Crystal record: Lu3NiGa2Zn3 (P-62m)

This crystal was derived from Sc3NiGa2Al3 (P-62m; itself a constructed crystal) by replacing Sc by Lu, then replacing Al by Zn.

Method
r2SCAN: meta-GGA DFT (VASP), gave the structure
PBEsol: plane-wave DFT (VASP), relaxed for itself
PET-OMat-S: machine-learned potential, relaxed for itself

Computing times, on virtual CPUs of a shared Intel Xeon server
Method | k-points | One run
r2SCAN (VASP) | 6×6×8 | not given
PBEsol (VASP) | 6×6×8 | not given
PET-OMat-S | n/a | under 1 s on 1 CPU
PBEsol+DMFT (w2dynamics) | 8×6×6 | 6.1 min on 8 CPUs
One run is the wall time to compute the 9-atom cell from scratch, at fixed geometry with those k-points, plus any analysis of its bands, orbitals and charges, which differs between methods. DMFT's k-points and times are for primitive cells, which can have fewer atoms, and one run covers its bands and all the iterations of its loop.

The properties listed below are for a state with no moment on Ni. The density of states is a broadened average over interpolated bands, and can be 20% or more from the value at the Fermi level itself.

Properties
Property | Method and value
Formation energy (eV/atom) | r2SCAN gives −0.547, PBEsol gives −0.514, PET-OMat-S gives −0.505
Volume per atom (Å³) | r2SCAN gives 18.08, PBEsol gives 17.64, PET-OMat-S gives 18.39
Bulk modulus (GPa) | PET-OMat-S gives 80
Density of states at E_F (states/eV per atom) | r2SCAN gives 0.59, PBEsol gives 0.63

It has no band gap in r2SCAN. Dynamical mean-field theory (PBEsol+DMFT in w2dynamics; U = 8.5 eV and J = 0.93 eV on Ni d; no 4f states) describes the paramagnet at 600 K. Such results depend on U and J. The paramagnet is a Fermi liquid. It has a mass enhancement of 1.0 and no large unscreened d moment.

Stability
At 0 K, PET-OMat-S finds no imaginary vibration in a supercell of 72 atoms.

Structure
The crystal is hexagonal (P-62m). Its primitive cell in extended XYZ format, in Å:
9
Lattice="6.7401 0 0 -3.3701 5.8371 0 0 0 4.1358" pbc="T T T"
Zn 5.188 0 2.068
Zn 0.776 1.344 2.068
Zn -2.594 4.493 2.068
Lu 2.721 0 0
Lu 2.01 3.481 0
Lu -1.36 2.356 0
Ni 0 0 0
Ga 0 3.891 2.068
Ga 3.37 1.946 2.068